Relaxed structures from a DFT study of Ti substituting for W at the (114)[1-10] symmetric tilt grain boundary in C11b WSi2

They can include metastable forms and reference structures, such as a clean host or a free molecule. Learned potentials proposed many of the starting structures, and made any amorphous part.

A periodic cell (Si96TiW47), relaxed in r2SCAN with the first 24 atoms held:
144
Lattice="6.8128 -5.9878 0 6.8128 5.9878 0 0 0 24.0096" pbc="T T T"
Si 7.663 -3.423 0.211
Si 5.392 2.565 0.211
Si 9.934 2.565 0.211
W 2.41 -1.005 0.593
W 6.952 -1.005 0.593
W 11.494 -1.005 0.593
Si 2.732 1.498 1.086
Si 7.274 1.498 1.086
Si 11.815 1.498 1.086
Si 4.811 -1.777 1.706
Si 9.353 -1.777 1.706
Si 7.082 4.211 1.706
Si 1.899 0.114 22.129
Si 6.441 0.114 22.129
Si 10.982 0.114 22.129
Si 6.487 -2.533 22.416
Si 4.215 3.455 22.416
Si 8.757 3.455 22.416
W 6.388 -5.093 22.952
W 4.117 0.895 22.952
W 8.659 0.895 22.952
Si 4.546 -1.522 23.356
Si 9.088 -1.522 23.356
Si 6.817 4.466 23.356
W 7.207 -5.237 2.112
W 4.938 0.751 2.113
W 9.478 0.75 2.114
Si 7.108 -2.68 2.596
Si 4.837 3.308 2.595
Si 9.379 3.307 2.595
Si 2.622 -0.097 3.074
Si 7.163 -0.097 3.076
Si 11.705 -0.096 3.076
W 4.872 -3.52 3.569
W 9.416 -3.521 3.566
W 7.144 2.466 3.568
Si 4.887 -0.936 4.101
Si 9.429 -0.935 4.102
Si 7.159 5.053 4.099
Si 7.148 -4.37 4.549
Si 4.879 1.617 4.548
Si 9.42 1.616 4.55
W 2.618 -1.804 5.056
W 7.159 -1.802 5.061
W 4.89 4.186 5.059
Si 2.614 0.761 5.557
Si 7.154 0.759 5.563
Si 11.696 0.762 5.566
Si 4.885 -2.652 6.045
Si 9.427 -2.652 6.04
Si 7.158 3.335 6.039
W 0.346 -0.078 6.525
W 4.888 -0.08 6.531
W 9.426 -0.079 6.533
Si 7.157 -3.494 7.061
Si 4.891 2.497 7.054
Si 9.428 2.492 7.057
Si 2.616 -0.919 7.534
Si 7.152 -0.923 7.545
Si 11.698 -0.914 7.542
W 2.623 1.634 8.01
W 7.154 1.627 8.026
W 11.701 1.633 8.033
Si 4.874 -1.765 8.526
Si 9.415 -1.768 8.524
Si 7.152 4.228 8.509
Si 7.181 -5.216 8.972
Si 4.902 0.776 8.975
Si 9.443 0.765 8.98
W 7.121 -2.649 9.509
W 9.395 3.344 9.477
W 4.865 3.362 9.484
Si 2.647 -0.096 10.087
Si 7.171 -0.118 10.118
Si 11.722 -0.112 10.144
Si 4.853 -3.45 10.426
Si 9.44 -3.472 10.401
Si 7.142 2.532 10.408
W 7.27 5.093 10.931
W 4.943 -0.883 10.967
W 9.488 -0.899 10.954
Si 9.091 1.537 11.339
Si 6.768 -4.496 11.381
Si 4.579 1.562 11.356
Si 3.689 -2.551 12.249
Si 8.195 -2.629 12.18
Si 6.011 3.437 12.236
Ti 2.207 0.908 12.537
W 6.718 1.004 12.584
W 11.172 1.015 12.627
Si 1.793 -1.553 13.116
Si 6.349 -1.486 13.087
Si 10.903 -1.504 13.081
Si 6.513 -4.227 13.728
Si 4.285 1.776 13.684
Si 8.831 1.787 13.707
W 4.135 -0.753 14.134
W 8.688 -0.765 14.11
W 6.41 5.224 14.125
Si 4.246 -3.312 14.612
Si 8.786 -3.333 14.58
Si 6.522 2.665 14.602
Si 1.915 0.102 15.064
Si 6.466 0.096 15.078
Si 10.999 0.089 15.084
W 6.481 -2.467 15.572
W 4.211 3.508 15.57
W 8.753 3.509 15.598
Si 6.465 -5.061 16.117
Si 4.192 0.933 16.109
Si 8.74 0.931 16.104
Si 8.753 -1.628 16.545
Si 4.199 -1.624 16.567
Si 6.476 4.365 16.554
W 8.732 -4.188 17.071
W 6.465 1.798 17.067
W 11.01 1.796 17.075
Si 1.927 -0.76 17.567
Si 6.471 -0.763 17.569
Si 11.011 -0.768 17.57
Si 6.467 -3.337 18.049
Si 4.198 2.65 18.046
Si 8.74 2.651 18.052
W 4.197 0.077 18.541
W 8.74 0.074 18.536
W 13.279 0.074 18.541
Si 4.195 -2.495 19.069
Si 8.738 -2.496 19.064
Si 6.467 3.492 19.066
Si 1.927 0.918 19.547
Si 6.472 0.917 19.547
Si 11.013 0.916 19.55
W 1.923 -1.634 20.037
W 6.466 -1.634 20.035
W 11.007 -1.634 20.034
Si 6.481 -4.226 20.524
Si 4.21 1.762 20.523
Si 8.752 1.761 20.523
Si 4.178 -0.769 20.984
Si 8.721 -0.77 20.983
Si 6.45 5.217 20.984
W 4.233 -3.349 21.505
W 8.775 -3.349 21.504
W 6.504 2.639 21.504

A periodic cell (Si96TiW47), relaxed in r2SCAN with the first 24 atoms held:
144
Lattice="6.8128 -5.9878 0 6.8128 5.9878 0 0 0 24.0096" pbc="T T T"
Si 7.663 -3.423 0.211
Si 5.392 2.565 0.211
Si 9.934 2.565 0.211
W 2.41 -1.005 0.593
W 6.952 -1.005 0.593
W 11.494 -1.005 0.593
Si 2.732 1.498 1.086
Si 7.274 1.498 1.086
Si 11.815 1.498 1.086
Si 4.811 -1.777 1.706
Si 9.353 -1.777 1.706
Si 7.082 4.211 1.706
Si 1.899 0.114 22.129
Si 6.441 0.114 22.129
Si 10.982 0.114 22.129
Si 6.487 -2.533 22.416
Si 4.215 3.455 22.416
Si 8.757 3.455 22.416
W 6.388 -5.093 22.952
W 4.117 0.895 22.952
W 8.659 0.895 22.952
Si 4.546 -1.522 23.356
Si 9.088 -1.522 23.356
Si 6.817 4.466 23.356
W 7.202 -5.238 2.113
W 9.473 0.75 2.114
W 4.931 0.75 2.113
Si 7.103 -2.681 2.596
Si 4.832 3.308 2.596
Si 9.374 3.307 2.596
Si 2.614 -0.096 3.076
Si 7.156 -0.096 3.075
Si 11.698 -0.096 3.076
W 4.865 -3.521 3.569
W 9.407 -3.52 3.57
W 7.136 2.468 3.569
Si 4.877 -0.934 4.101
Si 9.419 -0.935 4.103
Si 7.148 5.054 4.103
Si 4.867 1.617 4.55
Si 9.41 1.617 4.55
Si 7.138 -4.371 4.55
W 2.606 -1.802 5.059
W 7.148 -1.803 5.059
W 4.877 4.186 5.061
Si 2.599 0.762 5.565
Si 7.141 0.762 5.562
Si 11.683 0.761 5.565
Si 4.871 -2.652 6.042
Si 9.413 -2.651 6.044
Si 7.142 3.337 6.042
W 0.329 -0.078 6.532
W 4.872 -0.078 6.529
W 9.413 -0.079 6.534
Si 7.14 -3.493 7.06
Si 4.87 2.497 7.062
Si 9.412 2.497 7.059
Si 2.596 -0.918 7.537
Si 7.138 -0.92 7.535
Si 11.679 -0.918 7.544
W 2.599 1.633 8.03
W 7.138 1.631 8.021
W 11.681 1.63 8.028
Si 4.858 -1.759 8.518
Si 9.4 -1.762 8.525
Si 7.129 4.227 8.521
Si 7.149 -5.216 8.982
Si 4.878 0.774 8.974
Si 9.418 0.78 8.98
W 7.107 -2.642 9.489
W 4.838 3.346 9.499
W 9.381 3.354 9.483
Si 2.612 -0.113 10.111
Si 7.148 -0.119 10.082
Si 11.684 -0.119 10.121
Si 4.856 -3.455 10.408
Si 9.394 -3.454 10.415
Si 7.142 2.533 10.405
W 4.932 -0.885 10.948
W 9.441 -0.881 10.955
W 7.206 5.102 10.958
Si 6.817 -4.439 11.364
Si 4.562 1.538 11.362
Si 9.114 1.553 11.36
Si 5.969 3.398 12.234
Si 3.738 -2.576 12.261
Si 8.254 -2.587 12.268
W 6.785 0.964 12.537
W 2.169 0.975 12.579
W 11.256 0.999 12.586
Si 1.829 -1.525 13.087
Si 6.335 -1.514 13.057
Si 10.908 -1.5 13.081
Si 6.557 -4.233 13.736
Si 4.283 1.762 13.719
Si 8.861 1.783 13.724
Ti 8.701 -0.756 14.046
W 4.141 -0.764 14.127
W 6.459 5.223 14.124
Si 4.275 -3.315 14.611
Si 8.804 -3.299 14.597
Si 6.546 2.663 14.593
Si 1.933 0.095 15.084
Si 6.491 0.077 15.055
Si 11.028 0.089 15.071
W 6.494 -2.481 15.589
W 4.23 3.518 15.561
W 8.771 3.511 15.581
Si 6.483 -5.065 16.114
Si 4.216 0.922 16.108
Si 8.757 0.918 16.089
Si 8.759 -1.628 16.546
Si 4.223 -1.62 16.56
Si 6.497 4.365 16.554
W 8.753 -4.195 17.072
W 6.47 1.802 17.058
W 11.028 1.799 17.069
Si 1.941 -0.767 17.572
Si 6.48 -0.764 17.568
Si 11.026 -0.765 17.569
Si 4.209 2.649 18.047
Si 8.751 2.644 18.041
Si 6.484 -3.336 18.05
W 4.207 0.076 18.541
W 8.75 0.077 18.534
W 13.292 0.074 18.54
Si 4.206 -2.497 19.065
Si 8.747 -2.494 19.058
Si 6.476 3.49 19.063
Si 1.938 0.918 19.547
Si 6.478 0.916 19.545
Si 11.023 0.917 19.547
W 1.93 -1.636 20.034
W 6.474 -1.634 20.036
W 11.013 -1.634 20.034
Si 6.487 -4.227 20.523
Si 4.215 1.762 20.523
Si 8.757 1.76 20.52
Si 4.183 -0.77 20.983
Si 8.726 -0.77 20.982
Si 6.454 5.217 20.983
W 4.237 -3.35 21.503
W 8.779 -3.348 21.503
W 6.508 2.639 21.502

A periodic cell (Si96TiW47), relaxed in r2SCAN with the first 24 atoms held:
144
Lattice="6.8128 -5.9878 0 6.8128 5.9878 0 0 0 24.0096" pbc="T T T"
Si 7.663 -3.423 0.211
Si 5.392 2.565 0.211
Si 9.934 2.565 0.211
W 2.41 -1.005 0.593
W 6.952 -1.005 0.593
W 11.494 -1.005 0.593
Si 2.732 1.498 1.086
Si 7.274 1.498 1.086
Si 11.815 1.498 1.086
Si 4.811 -1.777 1.706
Si 9.353 -1.777 1.706
Si 7.082 4.211 1.706
Si 1.899 0.114 22.129
Si 6.441 0.114 22.129
Si 10.982 0.114 22.129
Si 6.487 -2.533 22.416
Si 4.215 3.455 22.416
Si 8.757 3.455 22.416
W 6.388 -5.093 22.952
W 4.117 0.895 22.952
W 8.659 0.895 22.952
Si 4.546 -1.522 23.356
Si 9.088 -1.522 23.356
Si 6.817 4.466 23.356
W 7.208 -5.237 2.111
W 4.936 0.75 2.113
W 9.479 0.751 2.113
Si 7.107 -2.679 2.595
Si 4.837 3.308 2.596
Si 9.379 3.308 2.597
Si 2.62 -0.095 3.075
Si 7.163 -0.096 3.078
Si 11.705 -0.095 3.075
W 4.873 -3.52 3.566
W 9.413 -3.52 3.567
W 7.144 2.466 3.569
Si 4.886 -0.934 4.102
Si 9.43 -0.934 4.101
Si 7.158 5.054 4.102
Si 7.148 -4.367 4.553
Si 4.878 1.618 4.551
Si 9.419 1.618 4.551
W 2.618 -1.802 5.06
W 7.159 -1.798 5.061
W 4.888 4.185 5.059
Si 2.609 0.761 5.56
Si 7.154 0.758 5.575
Si 11.699 0.762 5.562
Si 9.43 -2.65 6.04
Si 4.881 -2.649 6.042
Si 7.156 3.333 6.044
W 0.347 -0.083 6.525
W 4.874 -0.069 6.533
W 9.437 -0.072 6.533
Si 7.156 -3.503 7.05
Si 4.889 2.499 7.061
Si 9.427 2.498 7.063
Si 2.618 -0.922 7.545
Si 11.696 -0.92 7.542
Si 7.152 -0.932 7.563
W 2.607 1.639 8.03
W 7.16 1.632 8.031
W 11.709 1.638 8.025
Si 4.889 -1.768 8.527
Si 9.409 -1.764 8.519
Si 7.148 4.234 8.519
Si 7.171 -5.208 8.979
Si 4.906 0.771 8.982
Si 9.451 0.771 8.98
W 9.39 3.343 9.504
W 4.86 3.353 9.493
Ti 7.129 -2.618 9.558
Si 2.639 -0.121 10.111
Si 11.735 -0.112 10.115
Si 7.186 -0.095 10.155
Si 4.885 -3.459 10.412
Si 9.422 -3.456 10.4
Si 7.135 2.535 10.411
W 7.239 5.09 10.95
W 4.948 -0.889 10.951
W 9.529 -0.903 10.952
Si 6.816 -4.458 11.344
Si 4.536 1.532 11.344
Si 9.06 1.502 11.351
Si 3.675 -2.588 12.201
Si 8.265 -2.586 12.227
Si 5.98 3.426 12.224
W 2.151 0.981 12.593
W 6.638 1.014 12.625
W 11.203 0.979 12.607
Si 1.807 -1.521 13.097
Si 6.364 -1.501 13.061
Si 10.898 -1.522 13.098
Si 6.542 -4.231 13.707
Si 4.278 1.769 13.711
Si 8.802 1.772 13.709
W 4.152 -0.76 14.115
W 8.692 -0.761 14.113
W 6.411 5.226 14.124
Si 4.246 -3.318 14.599
Si 8.79 -3.322 14.601
Si 6.514 2.672 14.613
Si 1.923 0.086 15.08
Si 6.465 0.085 15.083
Si 11.002 0.087 15.085
W 6.484 -2.479 15.568
W 4.209 3.512 15.581
W 8.753 3.514 15.579
Si 6.467 -5.059 16.108
Si 4.199 0.928 16.107
Si 8.737 0.929 16.107
Si 4.208 -1.626 16.554
Si 8.748 -1.624 16.552
Si 6.475 4.364 16.558
W 8.737 -4.192 17.067
W 6.467 1.795 17.073
W 11.007 1.796 17.069
Si 1.929 -0.766 17.57
Si 6.471 -0.767 17.567
Si 11.012 -0.767 17.571
Si 6.47 -3.339 18.046
Si 4.199 2.648 18.049
Si 8.741 2.649 18.05
W 4.198 0.074 18.537
W 8.739 0.074 18.536
W 13.281 0.075 18.539
Si 4.197 -2.498 19.065
Si 8.739 -2.497 19.065
Si 6.468 3.491 19.067
Si 1.93 0.916 19.547
Si 6.472 0.915 19.548
Si 11.013 0.916 19.548
W 1.924 -1.635 20.035
W 6.466 -1.635 20.033
W 11.007 -1.635 20.034
Si 6.481 -4.227 20.522
Si 4.21 1.76 20.523
Si 8.752 1.761 20.523
Si 4.179 -0.771 20.983
Si 8.721 -0.771 20.983
Si 6.45 5.217 20.983
W 4.233 -3.349 21.503
W 8.775 -3.349 21.502
W 6.504 2.638 21.504

A periodic cell (Si96TiW47), relaxed in r2SCAN with the first 24 atoms held:
144
Lattice="6.8128 -5.9878 0 6.8128 5.9878 0 0 0 24.0096" pbc="T T T"
Si 7.663 -3.423 0.211
Si 5.392 2.565 0.211
Si 9.934 2.565 0.211
W 2.41 -1.005 0.593
W 6.952 -1.005 0.593
W 11.494 -1.005 0.593
Si 2.732 1.498 1.086
Si 7.274 1.498 1.086
Si 11.815 1.498 1.086
Si 4.811 -1.777 1.706
Si 9.353 -1.777 1.706
Si 7.082 4.211 1.706
Si 1.899 0.114 22.129
Si 6.441 0.114 22.129
Si 10.982 0.114 22.129
Si 6.487 -2.533 22.416
Si 4.215 3.455 22.416
Si 8.757 3.455 22.416
W 6.388 -5.093 22.952
W 4.117 0.895 22.952
W 8.659 0.895 22.952
Si 4.546 -1.522 23.356
Si 9.088 -1.522 23.356
Si 6.817 4.466 23.356
W 7.203 -5.238 2.111
W 4.932 0.75 2.111
W 9.474 0.75 2.111
Si 7.103 -2.68 2.595
Si 4.832 3.307 2.595
Si 9.374 3.307 2.595
Si 2.615 -0.096 3.074
Si 7.157 -0.096 3.074
Si 11.699 -0.096 3.075
W 4.866 -3.52 3.567
W 9.407 -3.52 3.567
W 7.137 2.468 3.567
Si 4.878 -0.933 4.101
Si 9.42 -0.933 4.1
Si 7.149 5.053 4.1
Si 7.139 -4.37 4.547
Si 4.869 1.616 4.549
Si 9.411 1.619 4.548
W 2.608 -1.801 5.058
W 7.148 -1.801 5.056
W 4.878 4.185 5.058
Si 2.6 0.763 5.562
Si 7.143 0.763 5.563
Si 11.684 0.763 5.561
Si 9.414 -2.65 6.039
Si 4.872 -2.648 6.048
Si 7.144 3.336 6.041
W 0.331 -0.078 6.527
W 4.871 -0.076 6.53
W 9.416 -0.077 6.526
Si 7.138 -3.491 7.051
Si 4.874 2.491 7.062
Si 9.414 2.496 7.057
Si 2.596 -0.921 7.533
Si 7.14 -0.915 7.539
Si 11.68 -0.919 7.533
W 2.591 1.636 8.024
W 7.152 1.639 8.027
W 11.681 1.63 8.022
Si 4.86 -1.759 8.528
Si 9.397 -1.757 8.51
Si 7.127 4.229 8.518
Si 7.148 -5.217 8.971
Si 4.887 0.762 8.994
Si 9.423 0.766 8.976
W 7.105 -2.64 9.476
W 4.836 3.35 9.484
W 9.38 3.356 9.505
Si 2.59 -0.099 10.087
Si 7.154 -0.112 10.138
Si 11.708 -0.11 10.1
Si 4.859 -3.439 10.405
Si 9.393 -3.442 10.406
Si 7.129 2.533 10.412
W 9.508 -0.899 10.941
W 7.189 5.1 10.945
Ti 4.934 -0.889 11.016
Si 6.815 -4.451 11.335
Si 4.541 1.533 11.315
Si 9.072 1.508 11.356
Si 3.693 -2.615 12.221
Si 8.235 -2.552 12.225
Si 5.953 3.401 12.222
W 2.149 1.001 12.582
W 6.657 0.987 12.612
W 11.245 0.967 12.589
Si 1.827 -1.502 13.066
Si 10.891 -1.517 13.09
Si 6.387 -1.519 13.162
Si 6.557 -4.215 13.706
Si 4.288 1.756 13.7
Si 8.807 1.773 13.711
W 4.18 -0.772 14.132
W 8.709 -0.752 14.127
W 6.435 5.229 14.114
Si 4.262 -3.328 14.61
Si 8.807 -3.317 14.601
Si 6.528 2.671 14.609
Si 1.942 0.087 15.076
Si 6.477 0.096 15.099
Si 11.026 0.087 15.082
W 6.5 -2.482 15.589
W 4.224 3.511 15.578
W 8.766 3.511 15.574
Si 6.485 -5.06 16.107
Si 4.211 0.931 16.108
Si 8.753 0.931 16.112
Si 4.218 -1.625 16.559
Si 8.763 -1.622 16.56
Si 6.49 4.363 16.555
W 8.75 -4.192 17.067
W 6.479 1.797 17.076
W 11.022 1.794 17.068
Si 1.939 -0.766 17.57
Si 6.483 -0.766 17.576
Si 11.023 -0.767 17.571
Si 4.208 2.649 18.049
Si 8.752 2.65 18.048
Si 6.481 -3.342 18.055
W 4.206 0.073 18.537
W 8.749 0.075 18.54
W 13.291 0.074 18.537
Si 4.205 -2.498 19.067
Si 8.747 -2.497 19.067
Si 6.476 3.491 19.068
Si 1.937 0.916 19.548
Si 6.479 0.917 19.55
Si 11.021 0.915 19.549
W 1.93 -1.635 20.034
W 6.472 -1.635 20.036
W 11.014 -1.635 20.035
Si 6.486 -4.228 20.525
Si 4.216 1.761 20.524
Si 8.757 1.761 20.524
Si 4.183 -0.771 20.984
Si 8.725 -0.77 20.984
Si 6.454 5.217 20.984
W 4.237 -3.349 21.503
W 8.779 -3.35 21.502
W 6.507 2.638 21.503

A periodic cell (Si96TiW47), relaxed in r2SCAN with the first 24 atoms held:
144
Lattice="6.8128 -5.9878 0 6.8128 5.9878 0 0 0 24.0096" pbc="T T T"
Si 7.663 -3.423 0.211
Si 5.392 2.565 0.211
Si 9.934 2.565 0.211
W 2.41 -1.005 0.593
W 6.952 -1.005 0.593
W 11.494 -1.005 0.593
Si 2.732 1.498 1.086
Si 7.274 1.498 1.086
Si 11.815 1.498 1.086
Si 4.811 -1.777 1.706
Si 9.353 -1.777 1.706
Si 7.082 4.211 1.706
Si 1.899 0.114 22.129
Si 6.441 0.114 22.129
Si 10.982 0.114 22.129
Si 6.487 -2.533 22.416
Si 4.215 3.455 22.416
Si 8.757 3.455 22.416
W 6.388 -5.093 22.952
W 4.117 0.895 22.952
W 8.659 0.895 22.952
Si 4.546 -1.522 23.356
Si 9.088 -1.522 23.356
Si 6.817 4.466 23.356
W 7.205 -5.237 2.113
W 4.934 0.75 2.114
W 9.476 0.75 2.114
Si 7.105 -2.68 2.597
Si 4.834 3.308 2.596
Si 9.376 3.307 2.596
Si 2.618 -0.096 3.076
Si 7.159 -0.096 3.076
Si 11.702 -0.095 3.076
W 4.869 -3.52 3.57
W 9.411 -3.52 3.569
W 7.139 2.468 3.569
Si 4.882 -0.935 4.103
Si 9.424 -0.934 4.103
Si 7.153 5.054 4.102
Si 7.143 -4.37 4.551
Si 4.873 1.617 4.55
Si 9.414 1.617 4.551
W 2.612 -1.802 5.06
W 7.153 -1.802 5.061
W 4.883 4.186 5.059
Si 2.606 0.761 5.562
Si 7.147 0.761 5.566
Si 11.69 0.762 5.566
Si 4.877 -2.651 6.045
Si 9.42 -2.651 6.042
Si 7.149 3.336 6.042
W 0.337 -0.077 6.53
W 4.878 -0.078 6.535
W 9.42 -0.078 6.532
Si 7.149 -3.49 7.063
Si 4.878 2.498 7.058
Si 9.419 2.494 7.061
Si 2.603 -0.921 7.536
Si 7.144 -0.92 7.545
Si 11.689 -0.915 7.54
W 2.607 1.631 8.021
W 7.147 1.63 8.027
W 11.693 1.634 8.032
Si 4.865 -1.763 8.528
Si 9.408 -1.762 8.519
Si 7.139 4.229 8.518
Si 7.158 -5.212 8.983
Si 4.887 0.777 8.979
Si 9.432 0.771 8.981
W 7.117 -2.64 9.501
W 9.388 3.347 9.492
W 4.848 3.355 9.483
Si 2.619 -0.113 10.082
Si 7.153 -0.12 10.113
Si 11.711 -0.113 10.123
Si 4.873 -3.456 10.419
Si 9.419 -3.459 10.403
Si 7.133 2.538 10.409
W 7.224 5.1 10.944
W 4.913 -0.875 10.966
W 9.484 -0.889 10.95
Si 4.59 1.569 11.35
Si 6.832 -4.457 11.394
Si 9.085 1.533 11.356
Si 3.686 -2.589 12.23
Si 8.259 -2.599 12.239
Si 6.015 3.423 12.26
W 2.253 0.955 12.536
W 6.731 1.009 12.568
W 11.239 0.984 12.587
Si 1.804 -1.512 13.086
Si 6.357 -1.496 13.073
Si 10.907 -1.522 13.08
Si 4.317 1.775 13.715
Si 8.846 1.767 13.725
Si 6.524 -4.192 13.755
W 4.149 -0.764 14.11
W 8.712 -0.759 14.108
W 6.417 5.221 14.12
Si 4.276 -3.312 14.61
Si 8.792 -3.329 14.595
Si 6.543 2.664 14.607
Si 1.926 0.087 15.072
Si 6.476 0.08 15.067
Si 11.009 0.081 15.085
Ti 6.499 -2.476 15.555
W 4.23 3.506 15.572
W 8.758 3.516 15.577
Si 6.471 -5.048 16.108
Si 4.207 0.927 16.105
Si 8.748 0.926 16.107
Si 8.748 -1.63 16.541
Si 4.226 -1.635 16.556
Si 6.487 4.372 16.555
W 8.747 -4.193 17.063
W 6.476 1.799 17.064
W 11.009 1.792 17.074
Si 6.481 -0.783 17.546
Si 1.938 -0.768 17.565
Si 11.013 -0.771 17.567
Si 6.474 -3.337 18.036
Si 4.208 2.652 18.043
Si 8.746 2.653 18.046
W 4.198 0.079 18.537
W 8.752 0.078 18.539
W 13.286 0.07 18.544
Si 4.199 -2.499 19.067
Si 8.744 -2.497 19.063
Si 6.472 3.49 19.062
Si 1.93 0.916 19.547
Si 6.477 0.912 19.538
Si 11.02 0.916 19.549
W 1.928 -1.634 20.037
W 6.469 -1.634 20.038
W 11.011 -1.635 20.036
Si 6.483 -4.224 20.516
Si 4.213 1.761 20.52
Si 8.754 1.76 20.521
Si 4.18 -0.771 20.983
Si 8.724 -0.77 20.982
Si 6.452 5.218 20.983
W 4.235 -3.35 21.509
W 8.776 -3.35 21.506
W 6.506 2.637 21.503

A slab (Si96TiW47), relaxed in r2SCAN with the first 24 atoms held:
144
Lattice="6.8128 -5.9878 0 6.8128 5.9878 0 0 0 37.21" pbc="T T F"
Si 1.984 0.124 16.901
Si 6.526 0.124 16.901
Si 11.068 0.124 16.901
Si 6.538 -2.527 17.208
Si 4.267 3.461 17.208
Si 8.809 3.461 17.208
W 6.48 -5.102 17.763
W 4.209 0.886 17.763
W 8.751 0.886 17.763
Si 4.564 -1.54 18.155
Si 9.106 -1.54 18.155
Si 6.835 4.448 18.155
Si 7.688 -3.392 19.041
Si 5.416 2.596 19.041
Si 9.958 2.596 19.041
W 2.389 -0.975 19.374
W 6.931 -0.975 19.374
W 11.473 -0.975 19.374
Si 2.749 1.519 19.88
Si 7.291 1.519 19.88
Si 11.833 1.519 19.88
Si 4.812 -1.76 20.519
Si 9.355 -1.76 20.519
Si 7.083 4.228 20.519
Si 6.468 -5.52 6.475
Si 4.357 0.464 6.478
Si 8.819 0.499 6.477
Ti 2.004 0.774 7.373
W 6.577 0.797 7.546
W 11.062 0.794 7.545
Si 6.565 -1.671 7.939
Si 11.041 -1.672 7.941
Si 2.001 -1.71 7.965
Si 6.504 -4.047 8.27
Si 4.313 1.935 8.275
Si 8.816 1.937 8.299
W 4.262 -0.764 8.91
W 8.809 -0.767 8.929
W 6.551 5.223 8.909
Si 4.273 -3.313 9.295
Si 8.812 -3.309 9.287
Si 6.542 2.676 9.296
Si 2 0.077 9.855
Si 6.54 0.069 9.904
Si 11.085 0.068 9.902
W 6.539 -2.483 10.408
W 4.273 3.505 10.407
W 8.812 3.507 10.42
Si 6.544 -5.043 10.828
Si 4.268 0.946 10.829
Si 8.812 0.95 10.842
Si 6.545 4.351 11.35
Si 4.266 -1.637 11.35
Si 8.812 -1.642 11.35
W 8.813 -4.189 11.857
W 6.54 1.796 11.869
W 11.085 1.796 11.868
Si 1.999 -0.76 12.347
Si 6.541 -0.77 12.363
Si 11.083 -0.77 12.363
Si 6.539 -3.348 12.846
Si 4.274 2.639 12.847
Si 8.812 2.64 12.849
W 4.268 0.079 13.331
W 8.812 0.077 13.336
W 13.355 0.079 13.331
Si 4.268 -2.495 13.858
Si 8.811 -2.495 13.856
Si 6.542 3.493 13.858
Si 2.001 0.923 14.327
Si 6.542 0.923 14.331
Si 11.085 0.923 14.331
W 1.998 -1.628 14.841
W 6.54 -1.629 14.84
W 11.082 -1.629 14.84
Si 6.55 -4.224 15.323
Si 4.277 1.764 15.323
Si 8.82 1.764 15.324
Si 4.257 -0.766 15.772
Si 8.8 -0.766 15.773
Si 6.53 5.222 15.772
W 4.296 -3.345 16.298
W 8.837 -3.345 16.298
W 6.566 2.643 16.298
W 7.21 -5.22 20.923
W 4.939 0.768 20.923
W 9.481 0.768 20.923
Si 7.104 -2.661 21.407
Si 4.833 3.327 21.407
Si 9.375 3.327 21.407
Si 2.624 -0.078 21.88
Si 7.166 -0.077 21.88
Si 11.708 -0.078 21.88
W 4.871 -3.505 22.367
W 9.413 -3.505 22.367
W 7.142 2.483 22.367
Si 4.888 -0.915 22.922
Si 9.43 -0.915 22.922
Si 7.159 5.073 22.922
Si 7.147 -4.355 23.365
Si 4.876 1.633 23.365
Si 9.418 1.633 23.365
W 2.619 -1.788 23.859
W 7.161 -1.788 23.859
W 4.89 4.2 23.859
Si 2.611 0.771 24.374
Si 7.153 0.771 24.374
Si 11.695 0.771 24.374
Si 4.886 -2.641 24.848
Si 9.428 -2.641 24.848
Si 7.157 3.347 24.848
W 0.343 -0.067 25.353
W 4.885 -0.067 25.353
W 9.427 -0.067 25.353
Si 7.157 -3.502 25.863
Si 4.886 2.486 25.863
Si 9.428 2.486 25.863
Si 2.614 -0.918 26.382
Si 7.156 -0.918 26.382
Si 11.698 -0.918 26.382
W 2.616 1.642 26.795
W 7.158 1.642 26.795
W 11.7 1.642 26.795
Si 4.886 -1.793 27.327
Si 9.428 -1.793 27.327
Si 7.157 4.194 27.327
Si 7.157 -5.173 27.925
Si 4.886 0.815 27.925
Si 9.428 0.815 27.925
W 7.156 -2.631 28.288
W 4.885 3.357 28.288
W 9.427 3.357 28.288
Si 2.617 0.111 28.947
Si 7.159 0.11 28.946
Si 11.701 0.11 28.946
Si 4.884 -3.529 29.288
Si 9.425 -3.529 29.288
Si 7.154 2.459 29.288
W 4.891 -1.058 29.691
W 9.433 -1.058 29.691
W 7.162 4.929 29.691
Si 2.62 -1.387 30.715
Si 7.162 -1.387 30.715
Si 11.704 -1.387 30.715
